Relaxed point defects in NdMgNi4 (F-43m)

Each is one defect in a periodic cell, named by the atoms that it adds and removes. Nearby atoms may have rearranged, and its site needn't be the most stable one. Unless it was free, the lattice is the bulk crystal's, which may come from another functional.

One interstitial H atom (HMg2Nd2Ni8, net moment 0.6 μB), relaxed in r2SCAN with the lattice free:
13
Lattice="-3.5464 0 3.5464 3.5464 0 3.5464 0 7.0818 0" pbc="T T T"
Ni 0.875 4.426 0.882
Mg 1.769 1.759 1.777
Ni -0.841 0.794 2.713
Ni 2.663 4.426 2.671
Ni 0.875 6.174 2.671
Nd -0.004 3.536 3.55
Nd 3.542 7.064 3.55
Ni 0.833 0.794 4.387
Ni 2.705 2.725 4.387
Ni -0.884 6.174 4.429
H 1.769 1.759 5.323
Mg 1.769 5.3 5.323
Ni 0.833 2.725 6.259
